Relaxed point defects in PtAuSe4 (P2/m)

Each is one defect in a periodic cell, named by the atoms that it adds and removes. Nearby atoms may have rearranged, and its site needn't be the most stable one. Unless it was free, the lattice is the bulk crystal's, which may come from another functional.

One Se vacancy (Au8Pt8Se31), relaxed in r2SCAN+D4:
47
Lattice="7.1331 7.5672 -0.0593 -6.9494 0 -9.5717 13.8989 15.1344 19.1435" pbc="T T T"
Se -0.604 5.646 -8.208
Se -2.193 3.769 -5.953
Au -3.471 1.892 -4.822
Pt 0.091 7.557 -4.804
Se 2.394 7.553 -3.768
Se -0.72 1.892 -3.416
Se -0.688 5.62 -3.352
Se 0.945 5.522 -1.629
Se 4.827 7.561 -1.123
Se 4.827 11.357 -1.123
Pt 0.011 3.791 -0.036
Au 3.563 5.684 0.005
Au 3.559 9.459 -0.004
Pt 7.15 15.15 -0.006
Se 2.279 3.791 1.073
Se 2.256 7.593 1.111
Se 6.314 9.459 1.406
Se 6.345 13.272 1.364
Se 7.846 9.459 3.289
Se 7.866 13.239 3.258
Se 4.767 7.552 3.658
Se 4.767 11.366 3.658
Au 3.475 5.671 4.727
Au 3.454 9.459 4.668
Pt 7.041 11.361 4.767
Se 9.316 15.159 5.735
Se 9.343 11.365 5.804
Se 6.261 13.298 6.22
Se 6.212 9.459 6.273
Se 7.894 13.396 7.942
Se 7.712 9.459 8.252
Se 11.855 15.166 8.556
Se 11.855 18.886 8.556
Pt 6.961 15.127 9.536
Au 10.512 13.234 9.577
Au 10.554 17.026 9.619
Pt 14.099 18.902 9.566
Se 9.229 15.127 10.645
Se 9.205 11.325 10.683
Se 14.473 17.026 12.608
Se 14.815 20.813 12.83
Se 11.706 15.149 13.19
Pt 13.982 15.157 14.242
Pt 13.982 18.895 14.242
Au 10.424 13.247 14.298
Se 16.266 18.893 15.306
Se 14.713 17.026 17.633
